Relaxed point defects in Mg2Mo3O8 (P63mc)

Each is one defect in a periodic cell, named by the atoms that it adds and removes. Nearby atoms may have rearranged, and its site needn't be the most stable one. Unless it was free, the lattice is the bulk crystal's, which may come from another functional.

Mg in place of one O atom (Mg13Mo18O47, charge +2), loosely relaxed in r2SCAN:
78
Lattice="0 0 9.9232 8.6305 4.9828 0 0 9.9657 0" pbc="T T T"
Mg 2.872 1.657 0.144
Mg 5.763 6.64 0.145
Mg 0.001 6.653 0.145
O 1.431 0.826 1.333
O 2.873 3.311 1.335
O 1.429 5.823 1.338
O 4.328 5.816 1.337
O 7.208 5.805 1.325
O 0.001 8.32 1.327
O 5.757 8.292 1.339
O 4.304 10.798 1.336
O 7.2 10.806 1.336
O -0.001 3.345 1.42
O 5.734 3.311 1.421
O 2.896 8.293 1.419
Mo -0.001 1.474 2.488
Mo 7.354 4.246 2.49
Mo 1.612 4.257 2.486
Mo 4.134 4.25 2.484
Mo 2.882 6.439 2.484
Mo 1.276 9.228 2.486
Mo 4.492 9.233 2.486
Mo 7.017 9.243 2.483
Mo 5.748 11.422 2.484
O 4.442 2.565 3.646
O 4.188 7.546 3.645
O 8.629 9.819 3.646
O 1.31 2.524 3.67
O 5.791 4.858 3.666
O 7.32 7.504 3.668
O 1.528 7.57 3.669
O 2.84 9.839 3.67
O 7.102 12.552 3.666
O 2.876 4.983 3.9
O 5.753 9.965 3.9
Mg 2.916 1.684 4.438
Mg -0.001 6.597 4.438
Mg 5.713 6.667 4.438
Mg 0.003 0.001 4.977
Mg 5.725 3.306 5.094
Mg 2.905 8.287 5.094
Mg 8.629 8.338 5.094
O 0.001 1.588 6.216
O 7.256 4.189 6.216
O 1.376 9.172 6.216
O 1.426 4.142 6.296
O 4.328 4.147 6.296
O 2.875 6.657 6.295
O 4.301 9.13 6.295
O 7.203 9.127 6.295
O 5.756 11.641 6.296
O 2.864 1.653 6.407
O 5.768 6.636 6.409
O 0 6.66 6.408
Mo 2.882 3.53 7.447
Mo 1.617 5.704 7.447
Mo 4.133 5.715 7.449
Mo 5.748 8.514 7.448
Mo 4.5 10.696 7.447
Mo 7.015 10.688 7.45
Mo 1.286 0.742 7.525
Mo 7.348 5.724 7.523
Mo 0.001 8.484 7.524
O 1.52 2.423 8.603
O 4.177 2.411 8.612
O 0.001 5.144 8.614
O 5.774 5.085 8.599
O 1.341 7.439 8.601
O 4.456 7.394 8.614
O 7.114 7.407 8.599
O 2.859 10.07 8.603
O 7.291 12.423 8.6
O 0.001 0 8.92
O 2.877 4.983 8.863
O 5.754 9.966 8.864
Mg 5.72 3.302 9.407
Mg 0.002 3.362 9.406
Mg 2.912 8.286 9.405

Mg in place of one O atom (Mg13Mo18O47, charge +4), loosely relaxed in r2SCAN:
78
Lattice="0 0 9.9232 8.6305 4.9828 0 0 9.9657 0" pbc="T T T"
Mg 8.568 11.649 0.045
Mg 5.71 6.663 0.051
Mg 2.816 1.64 0.155
O 7.132 5.738 1.232
O 1.453 5.891 1.198
O 2.793 3.283 1.347
O 4.324 5.793 1.255
O 0.014 8.266 1.299
O 5.76 8.257 1.329
O 4.288 10.781 1.301
O 7.197 10.777 1.334
O 1.42 0.875 1.408
O 2.866 8.307 1.417
O 8.581 8.304 1.408
O 5.71 13.246 1.42
Mo 1.546 4.412 2.29
Mo 4.125 4.279 2.406
Mo 8.46 6.341 2.381
Mo 4.455 9.218 2.443
Mo 5.729 11.396 2.446
Mo 2.914 6.48 2.465
Mo 1.226 9.217 2.489
Mo 6.984 9.211 2.464
Mo 7.345 14.125 2.467
O 0.09 4.705 3.649
O 5.696 4.815 3.593
O 1.523 7.502 3.595
O 4.211 7.485 3.615
O 2.904 9.778 3.646
O 7.058 12.469 3.629
O 4.319 2.526 3.746
O 7.399 7.496 3.66
O 2.799 4.955 3.825
O 8.554 4.987 3.861
O 5.711 9.953 3.9
Mg 5.77 6.6 4.432
Mg 8.628 11.567 4.42
Mg 4.105 10.785 4.875
Mg 2.968 3.375 4.982
Mg 2.798 8.221 5.089
Mg 5.844 13.311 5.093
Mg 8.428 8.365 5.238
O 1.485 4.084 6.215
O 8.61 6.678 6.249
O 2.889 1.734 6.326
O 4.261 4.132 6.285
O 7.166 4.184 6.258
O 2.829 6.614 6.276
O 1.416 9.14 6.254
O 4.233 9.227 6.258
O 7.07 9.189 6.292
O 5.629 11.617 6.254
O 5.693 6.672 6.384
O 8.576 11.613 6.37
Mo 1.226 0.741 7.4
Mo 1.554 5.703 7.437
Mo 7.343 5.738 7.418
Mo 8.606 13.516 7.408
Mo 4.101 5.721 7.455
Mo 5.659 8.535 7.456
Mo 6.939 10.739 7.456
Mo 2.84 3.533 7.603
Mo 4.433 10.728 7.573
O 1.282 7.399 8.549
O 8.571 10.086 8.546
O 1.502 2.444 8.62
O 5.719 5.13 8.558
O 4.353 7.429 8.573
O 7.016 7.438 8.556
O 2.82 10.113 8.624
O 7.258 12.416 8.566
O 4.178 2.463 8.691
O 8.617 5.006 8.823
O 2.817 5.056 8.902
O 5.727 9.964 8.908
Mg 5.756 3.371 9.39
Mg 2.798 8.302 9.378
Mg 8.552 8.309 9.356

Mg in place of one O atom (Mg13Mo18O47, charge -2, atomic moments summing to 1.8 μB), loosely relaxed in r2SCAN:
78
Lattice="0 0 9.9232 8.6305 4.9828 0 0 9.9657 0" pbc="T T T"
Mg 2.875 1.659 0.144
Mg 5.76 6.641 0.145
Mg 0.001 6.65 0.144
O 2.857 3.315 1.331
O 1.441 5.834 1.333
O 4.334 5.801 1.332
O 5.773 8.296 1.333
O 4.3 10.782 1.331
O 7.189 10.819 1.332
O 1.498 0.865 1.365
O 5.652 3.264 1.416
O 0 3.439 1.416
O 7.135 5.845 1.369
O 2.978 8.246 1.416
O 8.629 13.221 1.368
Mo 0.002 1.484 2.463
Mo 4.122 4.249 2.499
Mo 7.346 4.241 2.464
Mo 1.617 4.271 2.501
Mo 2.892 6.429 2.5
Mo 1.287 9.224 2.463
Mo 4.507 9.23 2.501
Mo 7.013 9.255 2.499
Mo 5.74 11.413 2.499
O 4.397 2.539 3.661
O 1.34 2.611 3.678
O 5.699 4.836 3.68
O 0 4.887 3.661
O 1.592 7.5 3.678
O 4.232 7.523 3.661
O 7.291 7.595 3.678
O 2.932 9.821 3.677
O 7.037 12.484 3.68
O 2.877 4.982 3.926
O 5.753 9.967 3.925
Mg 2.862 1.653 4.439
Mg 5.767 6.636 4.437
Mg -0.001 6.66 4.437
Mg 8.625 4.981 4.822
Mg 0 3.344 5.088
Mg 5.733 3.31 5.087
Mg 2.895 8.294 5.089
O 0.001 1.556 6.065
O 7.278 4.201 6.071
O 1.346 9.189 6.064
O 4.322 4.136 6.309
O 1.419 4.155 6.307
O 2.89 6.66 6.309
O 4.308 9.116 6.307
O 7.212 9.138 6.309
O 5.744 11.64 6.308
O 2.878 1.662 6.414
O 0.001 6.643 6.414
O 5.754 6.644 6.413
Mo 1.242 0.717 7.484
Mo 2.864 3.529 7.471
Mo 1.625 5.721 7.47
Mo 4.144 5.7 7.471
Mo 7.389 5.7 7.483
Mo 0 8.532 7.483
Mo 5.767 8.511 7.47
Mo 4.489 10.681 7.47
Mo 7.009 10.705 7.471
O 4.206 2.429 8.618
O 1.553 2.454 8.631
O 0 5.11 8.618
O 5.731 5.102 8.637
O 1.35 7.393 8.632
O 4.426 7.41 8.617
O 7.078 7.437 8.634
O 2.903 10.082 8.629
O 7.285 12.378 8.636
O 0.003 0.001 8.914
O 2.878 4.984 8.888
O 5.755 9.965 8.887
Mg 0.001 3.328 9.412
Mg 5.751 3.32 9.412
Mg 2.883 8.302 9.412

Mg in place of one O atom (Mg13Mo18O47, charge +1, atomic moments summing to 0.9 μB), loosely relaxed in r2SCAN:
78
Lattice="0 0 9.9232 8.6305 4.9828 0 0 9.9657 0" pbc="T T T"
Mg 2.873 1.658 0.125
Mg 5.762 6.64 0.127
Mg 0.001 6.652 0.127
O 1.434 0.827 1.33
O 2.872 3.309 1.336
O 1.427 5.825 1.34
O 4.331 5.817 1.339
O 7.206 5.807 1.324
O 0.002 8.317 1.326
O 5.758 8.289 1.34
O 4.301 10.799 1.336
O 7.202 10.807 1.338
O 5.724 3.305 1.421
O -0.001 3.355 1.419
O 2.904 8.288 1.418
Mo 0 1.474 2.481
Mo 7.351 4.244 2.482
Mo 1.616 4.261 2.489
Mo 4.128 4.252 2.487
Mo 2.883 6.433 2.487
Mo 1.276 9.229 2.481
Mo 4.498 9.235 2.489
Mo 7.012 9.247 2.486
Mo 5.746 11.415 2.487
O 4.439 2.563 3.649
O 4.19 7.545 3.648
O 8.629 9.822 3.648
O 1.315 2.527 3.66
O 5.786 4.86 3.657
O 7.316 7.507 3.659
O 1.529 7.565 3.66
O 2.845 9.841 3.661
O 7.101 12.545 3.657
O 2.876 4.983 3.909
O 5.753 9.965 3.909
Mg 2.911 1.681 4.454
Mg 0 6.603 4.453
Mg 5.718 6.664 4.453
Mg 0.001 0.001 4.966
Mg -0.001 3.348 5.109
Mg 5.731 3.309 5.108
Mg 2.899 8.292 5.109
O 0.001 1.583 6.152
O 7.259 4.191 6.152
O 1.37 9.176 6.151
O 4.323 4.144 6.298
O 1.426 4.151 6.297
O 2.882 6.655 6.298
O 4.308 9.125 6.298
O 7.204 9.134 6.298
O 5.751 11.637 6.298
O 2.867 1.655 6.416
O 5.766 6.637 6.416
O 0.001 6.657 6.415
Mo 1.26 0.727 7.519
Mo 2.874 3.531 7.458
Mo 1.622 5.711 7.457
Mo 4.138 5.707 7.46
Mo 7.373 5.708 7.517
Mo 0 8.514 7.517
Mo 5.757 8.514 7.458
Mo 4.496 10.688 7.457
Mo 7.012 10.696 7.46
O 1.537 2.438 8.619
O 4.19 2.419 8.613
O 0.001 5.129 8.614
O 5.753 5.095 8.621
O 1.344 7.416 8.618
O 4.443 7.402 8.615
O 7.095 7.421 8.619
O 2.88 10.077 8.619
O 7.289 12.401 8.621
O 0.002 0.001 8.934
O 2.878 4.984 8.877
O 5.755 9.966 8.877
Mg 0.001 3.347 9.396
Mg 5.733 3.31 9.397
Mg 2.899 8.292 9.395

Mg in place of one O atom (Mg13Mo18O47, charge +3, atomic moments summing to 0.6 μB), loosely relaxed in r2SCAN:
78
Lattice="0 0 9.9232 8.6305 4.9828 0 0 9.9657 0" pbc="T T T"
Mg 5.718 6.652 0.077
Mg 8.586 11.645 0.081
Mg 2.828 1.641 0.15
O 2.827 3.286 1.321
O 4.302 5.793 1.268
O 7.156 5.793 1.279
O 1.41 5.852 1.26
O 0.007 8.298 1.309
O 5.753 8.273 1.31
O 4.29 10.786 1.299
O 7.18 10.79 1.316
O 1.434 0.862 1.371
O 2.861 8.293 1.414
O 8.583 8.309 1.408
O 5.722 13.267 1.424
Mo 1.562 4.299 2.376
Mo 4.12 4.269 2.424
Mo 8.549 6.405 2.428
Mo 4.459 9.212 2.435
Mo 5.735 11.409 2.444
Mo 2.867 6.445 2.46
Mo 1.242 9.238 2.492
Mo 6.985 9.225 2.47
Mo 7.356 14.186 2.47
O 0.015 4.781 3.64
O 5.705 4.83 3.606
O 1.519 7.507 3.605
O 4.191 7.492 3.602
O 7.338 7.526 3.647
O 2.908 9.783 3.649
O 7.049 12.495 3.624
O 4.337 2.523 3.749
O 2.826 4.977 3.862
O 8.585 4.997 3.879
O 5.705 9.96 3.897
Mg 5.746 6.618 4.414
Mg 8.607 11.596 4.41
Mg 2.872 3.313 4.921
Mg 4.112 10.785 4.862
Mg 2.797 8.219 5.071
Mg 5.824 13.32 5.079
Mg 8.449 8.352 5.165
O 1.462 4.09 6.226
O 4.244 9.219 6.249
O 2.89 1.718 6.332
O 4.228 4.119 6.254
O 7.16 4.172 6.263
O 2.828 6.617 6.278
O 8.604 6.678 6.254
O 1.419 9.132 6.26
O 7.094 9.172 6.291
O 5.64 11.612 6.252
O 5.696 6.662 6.376
O 8.581 11.616 6.372
Mo 1.224 0.736 7.401
Mo 1.559 5.7 7.437
Mo 4.102 5.71 7.443
Mo 7.344 5.732 7.416
Mo 5.672 8.523 7.448
Mo 8.605 13.511 7.414
Mo 6.953 10.727 7.451
Mo 2.839 3.528 7.581
Mo 4.441 10.718 7.562
O 1.505 2.438 8.615
O 5.716 5.121 8.559
O 1.286 7.398 8.557
O 4.36 7.42 8.565
O 7.022 7.429 8.559
O 2.828 10.104 8.616
O 8.578 10.084 8.552
O 7.264 12.407 8.571
O 4.188 2.457 8.671
O 8.613 5.003 8.825
O 2.825 5.043 8.894
O 5.735 9.954 8.897
Mg 5.758 3.363 9.399
Mg 2.808 8.295 9.383
Mg 8.559 8.306 9.371

Mg in place of one O atom (Mg13Mo18O47, charge -1, atomic moments summing to 0.9 μB), loosely relaxed in r2SCAN:
78
Lattice="0 0 9.9232 8.6305 4.9828 0 0 9.9657 0" pbc="T T T"
Mg 2.867 1.655 0.136
Mg 5.755 6.64 0.124
Mg 8.629 11.63 0.125
O 2.863 3.309 1.335
O 1.431 5.827 1.34
O 4.335 5.804 1.34
O 7.166 5.796 1.309
O 5.762 8.292 1.342
O 4.298 10.793 1.336
O 7.194 10.82 1.338
O 8.599 13.268 1.32
O 1.468 0.853 1.392
O 5.695 3.29 1.417
O 2.945 8.255 1.419
O 8.62 8.391 1.418
Mo 4.123 4.243 2.49
Mo 7.348 4.248 2.492
Mo 1.611 4.26 2.499
Mo 2.887 6.426 2.496
Mo 8.59 6.461 2.46
Mo 1.259 9.198 2.46
Mo 4.495 9.233 2.5
Mo 7.008 9.257 2.493
Mo 5.737 11.418 2.491
O 1.318 2.566 3.663
O 4.42 2.553 3.661
O 5.753 4.852 3.663
O 1.571 7.506 3.666
O 4.216 7.53 3.657
O 7.287 7.572 3.663
O 2.886 9.826 3.663
O 8.628 9.852 3.656
O 7.077 12.525 3.665
O 2.877 4.973 3.917
O 5.748 9.974 3.917
Mg 2.882 1.665 4.449
Mg 0.003 6.636 4.455
Mg 5.748 6.651 4.456
Mg 0.04 9.983 4.885
Mg -0.001 3.343 5.102
Mg 5.74 3.314 5.11
Mg 2.896 8.292 5.102
O 0.01 1.572 6.081
O 1.368 9.186 6.082
O 7.29 14.172 6.063
O 4.323 4.139 6.304
O 1.424 4.155 6.305
O 2.89 6.656 6.305
O 4.311 9.12 6.306
O 7.209 9.139 6.304
O 5.747 11.639 6.305
O 2.879 1.661 6.417
O 0.003 6.646 6.418
O 5.758 6.643 6.417
Mo 1.247 0.719 7.5
Mo 2.868 3.529 7.472
Mo 1.626 5.72 7.47
Mo 4.146 5.7 7.47
Mo 7.393 5.701 7.49
Mo 0.004 8.533 7.492
Mo 5.768 8.512 7.47
Mo 4.491 10.683 7.471
Mo 7.011 10.704 7.471
O 4.205 2.427 8.621
O 1.554 2.453 8.64
O 0.001 5.111 8.617
O 5.733 5.103 8.634
O 1.349 7.393 8.636
O 4.429 7.409 8.618
O 7.077 7.436 8.636
O 2.903 10.084 8.64
O 7.286 12.379 8.634
O 0.003 0.001 8.924
O 2.881 4.984 8.887
O 5.758 9.966 8.887
Mg 5.752 3.321 9.399
Mg 2.887 8.298 9.4
Mg 8.629 8.313 9.401

Mg in place of one Mo atom (Mg13Mo17O48, charge -2), loosely relaxed in r2SCAN:
78
Lattice="0 0 9.9232 8.6305 4.9828 0 0 9.9657 0" pbc="T T T"
Mg 2.818 1.694 0.124
Mg 5.755 6.717 0.198
Mg 8.572 11.587 0.194
O 4.231 10.843 1.21
O 2.899 3.332 1.324
O 1.435 5.813 1.347
O 4.325 5.83 1.32
O 7.186 5.814 1.347
O 1.438 10.77 1.32
O 8.618 13.266 1.317
O 0.118 3.253 1.429
O 5.74 3.344 1.425
O 2.851 8.304 1.423
O 5.693 8.349 1.419
O 7.124 10.834 1.418
Mo 4.471 9.32 2.419
Mo 5.675 11.396 2.421
Mo 0.009 1.434 2.519
Mo 1.633 4.254 2.521
Mo 4.15 4.275 2.493
Mo 2.895 6.447 2.507
Mg 7.294 9.071 2.503
Mo 1.246 9.214 2.493
Mo 7.373 14.199 2.507
O 1.391 2.515 3.651
O 4.417 2.571 3.657
O 0.143 4.829 3.701
O 5.756 4.879 3.66
O 7.395 7.423 3.701
O 1.527 7.522 3.662
O 4.184 7.542 3.664
O 2.861 9.837 3.654
O 5.874 9.897 3.711
O 7.068 12.534 3.665
O 2.913 4.996 3.924
O 0.006 9.925 3.925
Mg 5.768 6.691 4.411
Mg 2.91 11.605 4.436
Mg 8.595 11.586 4.412
Mg 0.007 3.313 5.052
Mg 5.756 3.325 5.061
Mg 2.873 8.3 5.06
O 1.419 4.147 6.304
O 4.324 4.161 6.297
O 7.164 4.153 6.305
O 2.862 6.667 6.307
O 8.625 6.66 6.305
O 1.434 9.124 6.297
O 4.303 9.139 6.266
O 7.193 9.134 6.278
O 5.744 11.629 6.264
O 2.866 1.668 6.398
O 5.742 6.646 6.4
O 8.624 11.632 6.4
Mo 5.746 8.518 7.448
Mo 4.486 10.695 7.448
Mo 7.003 10.693 7.449
Mo 1.249 0.724 7.453
Mo 2.874 3.542 7.451
Mo 1.607 5.711 7.463
Mo 4.127 5.721 7.466
Mo 7.36 5.717 7.462
Mo 8.614 13.494 7.463
O 1.53 2.439 8.598
O 4.193 2.445 8.598
O 5.742 5.125 8.623
O 1.308 7.408 8.625
O 4.409 7.422 8.621
O 7.077 7.42 8.624
O 2.856 10.093 8.6
O 8.619 10.089 8.623
O 7.281 12.4 8.617
O 2.869 4.985 8.878
O 8.624 4.987 8.874
O 5.745 9.969 8.861
Mg 5.734 3.333 9.411
Mg 2.856 8.315 9.41
Mg 8.626 8.306 9.435

Mo in place of one O atom (Mg12Mo19O47, charge +2), loosely relaxed in r2SCAN:
78
Lattice="0 0 9.9232 8.6305 4.9828 0 0 9.9657 0" pbc="T T T"
Mg 2.856 1.649 0.162
Mg 5.777 6.632 0.163
Mg 0.002 6.67 0.162
O 2.851 3.308 1.334
O 1.441 5.84 1.333
O 4.338 5.797 1.33
O 5.778 8.293 1.332
O 4.291 10.781 1.334
O 7.19 10.825 1.331
O 1.454 0.84 1.421
O 5.709 3.295 1.449
O 7.175 5.821 1.422
O 8.628 13.269 1.422
O 0.001 3.373 1.45
O 2.921 8.279 1.451
Mo -0.001 1.496 2.537
Mo 4.117 4.244 2.49
Mo 7.332 4.233 2.541
Mo 1.615 4.276 2.493
Mo 2.896 6.425 2.491
Mo 1.294 9.218 2.536
Mo 4.511 9.226 2.494
Mo 7.013 9.261 2.49
Mo 5.735 11.409 2.491
O 4.425 2.555 3.647
O -0.001 4.855 3.647
O 4.205 7.537 3.647
O 1.338 2.578 3.692
O 5.726 4.851 3.691
O 1.564 7.517 3.691
O 7.292 7.562 3.691
O 2.901 9.835 3.691
O 7.064 12.5 3.692
O 2.878 4.982 3.911
O 5.755 9.966 3.911
Mg 2.917 1.684 4.442
Mg 5.713 6.666 4.44
Mg 8.629 11.58 4.44
Mo 0.004 0.001 4.568
Mg 5.695 3.289 5.082
Mg 2.934 8.271 5.082
Mg 8.629 8.371 5.082
O 0.004 1.558 6.118
O 7.282 4.204 6.117
O 1.352 9.189 6.119
O 1.423 4.145 6.31
O 4.327 4.143 6.31
O 2.879 6.659 6.308
O 4.301 9.126 6.309
O 7.206 9.13 6.308
O 5.751 11.643 6.31
O 2.872 1.658 6.412
O 5.762 6.64 6.411
O 0.001 6.653 6.411
Mo 1.286 0.742 7.484
Mo 2.882 3.533 7.458
Mo 1.619 5.703 7.456
Mo 4.131 5.714 7.458
Mo 7.348 5.724 7.48
Mo 0.002 8.484 7.48
Mo 5.748 8.517 7.457
Mo 4.501 10.695 7.458
Mo 7.013 10.687 7.459
O 1.499 2.41 8.583
O 4.167 2.406 8.627
O 5.797 5.072 8.575
O 0.001 5.157 8.628
O 4.467 7.388 8.629
O 7.138 7.394 8.576
O 1.341 7.467 8.579
O 2.837 10.058 8.584
O 7.292 12.45 8.576
O 0.001 0 8.876
O 2.877 4.984 8.876
O 5.755 9.965 8.877
Mg 5.717 3.3 9.427
Mg 0.003 3.368 9.428
Mg 2.918 8.283 9.429

Mo in place of one O atom (Mg12Mo19O47, charge +4, atomic moments summing to 1.8 μB), loosely relaxed in r2SCAN:
78
Lattice="0 0 9.9232 8.6305 4.9828 0 0 9.9657 0" pbc="T T T"
Mo 1.34 4.093 0.224
Mg 5.797 6.667 0.18
Mg 2.929 11.486 0.193
Mg 8.538 11.739 0.193
O 2.887 3.311 1.3
O 1.437 5.826 1.298
O 4.313 5.81 1.361
O 7.193 5.822 1.355
O 0.006 8.331 1.375
O 5.762 8.299 1.355
O 1.473 10.797 1.368
O 4.342 10.787 1.375
O 7.213 10.824 1.368
O 5.745 3.333 1.494
O 2.885 8.29 1.494
Mo 0.007 1.468 2.498
Mo 4.16 4.257 2.539
Mo 7.378 4.276 2.525
Mo 2.891 6.455 2.539
Mo 4.518 9.233 2.526
Mo 7.028 9.238 2.499
Mo 1.268 9.261 2.535
Mo 5.779 11.413 2.536
Mo 1.512 4.195 2.662
O 4.402 2.55 3.648
O 5.715 4.871 3.647
O 1.534 7.518 3.648
O 4.199 7.496 3.647
O 1.34 2.547 3.72
O -0.001 4.87 3.721
O 7.319 7.547 3.659
O 2.895 9.814 3.682
O 7.071 12.547 3.682
O 8.628 5.033 3.938
O 5.797 9.937 3.941
O 2.922 5.006 3.961
Mg 5.765 6.65 4.46
Mg 2.897 11.585 4.49
Mg 8.605 11.665 4.491
Mg 5.731 3.312 5.084
Mg 2.857 8.29 5.084
Mg 8.585 8.277 5.066
O 4.286 4.132 6.295
O 2.846 6.627 6.295
O 1.409 9.113 6.308
O 4.262 9.113 6.302
O 5.721 11.611 6.308
O 7.147 14.081 6.302
O 5.694 6.608 6.43
O 8.603 6.703 6.439
O 7.23 9.08 6.44
O 2.827 1.666 6.461
O 1.323 4.084 6.46
O 8.611 11.581 6.461
Mo 2.937 3.51 7.472
Mo 7.297 5.628 7.497
Mo 4.139 5.71 7.501
Mo 1.633 5.769 7.472
Mo 5.646 8.484 7.497
Mo 1.235 10.588 7.505
Mo 4.437 10.671 7.468
Mo 6.912 10.724 7.504
Mo 8.585 13.456 7.47
Mg 8.534 8.248 7.814
O 5.708 5.072 8.635
O 4.371 7.389 8.636
O 7.007 7.365 8.59
O 2.815 10.07 8.647
O 7.253 12.349 8.648
O 4.145 2.425 8.651
O 1.297 7.358 8.651
O 1.489 2.518 8.776
O 0.051 5.011 8.777
O 5.659 9.967 8.898
O 8.585 14.865 8.901
O 2.879 4.982 8.953
Mg 2.838 8.281 9.475
Mg 5.715 13.264 9.475

Mo in place of one O atom (Mg12Mo19O47, charge +6), loosely relaxed in r2SCAN:
78
Lattice="0 0 9.9232 8.6305 4.9828 0 0 9.9657 0" pbc="T T T"
Mo 1.446 4.16 0.036
Mg 5.811 6.674 0.205
Mg 2.93 11.457 0.219
Mg 8.507 11.763 0.217
O 2.883 3.394 1.228
O 1.508 5.786 1.229
O 4.332 5.82 1.414
O 7.197 5.81 1.36
O 0.017 8.326 1.4
O 5.754 8.307 1.361
O 1.465 10.8 1.37
O 4.342 10.797 1.397
O 7.212 10.815 1.369
O 5.749 3.332 1.5
O 2.886 8.293 1.501
Mo -0.001 1.46 2.498
Mo 4.173 4.226 2.543
Mo 7.379 4.272 2.538
Mo 2.872 6.482 2.544
Mo 4.515 9.237 2.538
Mo 7.017 9.235 2.498
Mo 1.276 9.272 2.543
Mo 5.793 11.412 2.543
Mo 1.541 4.212 2.604
O 4.387 2.552 3.633
O 5.702 4.867 3.648
O 1.529 7.505 3.636
O 4.19 7.488 3.649
O 1.364 2.576 3.672
O 0.036 4.875 3.674
O 7.333 7.555 3.655
O 2.895 9.808 3.694
O 7.063 12.549 3.694
O 0.005 0.063 3.947
O 2.937 5.016 3.941
O 5.811 9.937 3.948
Mg 5.774 6.655 4.448
Mg 2.882 11.585 4.49
Mg 8.598 11.653 4.489
Mg 8.608 8.292 5.041
Mg 5.721 3.314 5.089
Mg 2.857 8.278 5.088
O 4.268 4.132 6.329
O 2.838 6.61 6.329
O 1.402 9.088 6.306
O 4.247 9.111 6.306
O 5.698 11.616 6.309
O 7.138 14.069 6.304
O 5.669 6.594 6.429
O 8.608 6.691 6.426
O 7.223 9.087 6.427
O 2.812 1.691 6.471
O 1.316 4.081 6.507
O 8.625 11.552 6.469
Mo 2.942 3.498 7.498
Mo 7.302 5.62 7.487
Mo 4.181 5.734 7.54
Mo 1.624 5.779 7.497
Mo 5.643 8.493 7.489
Mo 1.23 10.561 7.488
Mo 4.419 10.665 7.464
Mo 6.888 10.727 7.49
Mo 8.569 13.439 7.463
Mg 8.503 8.227 7.764
O 5.707 5.067 8.633
O 4.366 7.389 8.634
O 6.993 7.356 8.577
O 2.797 10.08 8.646
O 7.252 12.331 8.646
O 4.112 2.431 8.673
O 1.285 7.327 8.673
O 1.432 2.534 8.835
O 0.029 4.957 8.833
O 5.647 9.969 8.89
O 8.582 14.85 8.888
O 2.969 5.035 8.998
Mg 2.828 8.294 9.483
Mg 5.719 13.248 9.482

Mo in place of one O atom (Mg12Mo19O47, charge -2), loosely relaxed in r2SCAN:
78
Lattice="0 0 9.9232 8.6305 4.9828 0 0 9.9657 0" pbc="T T T"
Mg 2.829 1.634 0.117
Mg 5.815 6.616 0.117
Mg 0.004 6.728 0.115
O 2.836 3.304 1.282
O 4.344 5.798 1.288
O 1.433 5.858 1.291
O 5.797 8.285 1.282
O 4.289 10.776 1.286
O 7.199 10.838 1.29
O 1.456 0.855 1.442
O 5.689 3.285 1.411
O 0.001 3.388 1.405
O 2.94 8.269 1.411
O 7.179 5.836 1.456
O 0.004 8.286 1.478
Mo 4.111 4.242 2.443
Mo 1.608 4.277 2.445
Mo 4.518 9.221 2.445
Mo 7.021 9.258 2.445
Mo 2.892 6.431 2.451
Mo 5.737 11.41 2.451
Mo 0.007 1.473 2.608
Mo 7.343 4.256 2.594
Mo 1.291 9.249 2.594
O 0.001 4.899 3.605
O 4.266 7.502 3.598
O 4.359 12.479 3.596
O 1.35 2.655 3.673
O 5.635 4.816 3.664
O 1.622 7.474 3.684
O 7.284 7.638 3.677
O 2.991 9.805 3.662
O 7.008 12.448 3.681
O 2.872 4.98 3.862
O 5.758 9.962 3.864
Mg 0 6.641 4.402
Mg 5.786 6.617 4.407
Mg 2.838 11.599 4.416
Mo 8.614 14.874 4.886
Mg 5.606 3.243 5.042
Mg 3.007 8.234 5.048
Mg 0.002 3.422 5.065
O 7.089 4.122 6.004
O 1.533 9.134 6.026
O 0.011 1.676 6.067
O 4.295 4.135 6.291
O 1.422 4.178 6.287
O 2.9 6.646 6.281
O 4.34 9.114 6.291
O 7.212 9.156 6.288
O 5.73 11.625 6.287
O 5.731 6.652 6.369
O 2.904 11.636 6.378
O 8.629 11.623 6.362
Mo 7.335 5.673 7.381
Mo 1.299 10.679 7.391
Mo 8.62 13.533 7.356
Mo 2.855 3.536 7.467
Mo 1.623 5.733 7.457
Mo 4.136 5.701 7.465
Mo 5.78 8.514 7.461
Mo 4.499 10.677 7.467
Mo 7.012 10.713 7.459
O 1.539 2.447 8.592
O 0.003 5.132 8.608
O 5.734 5.099 8.614
O 1.343 7.436 8.586
O 4.442 7.414 8.609
O 7.105 7.419 8.585
O 2.908 10.081 8.617
O 4.202 12.391 8.611
O 7.293 12.411 8.592
O 8.63 4.984 8.79
O 2.866 4.993 8.885
O 5.771 9.965 8.884
Mg 0.003 3.334 9.383
Mg 2.888 8.3 9.391
Mg 5.749 13.283 9.392
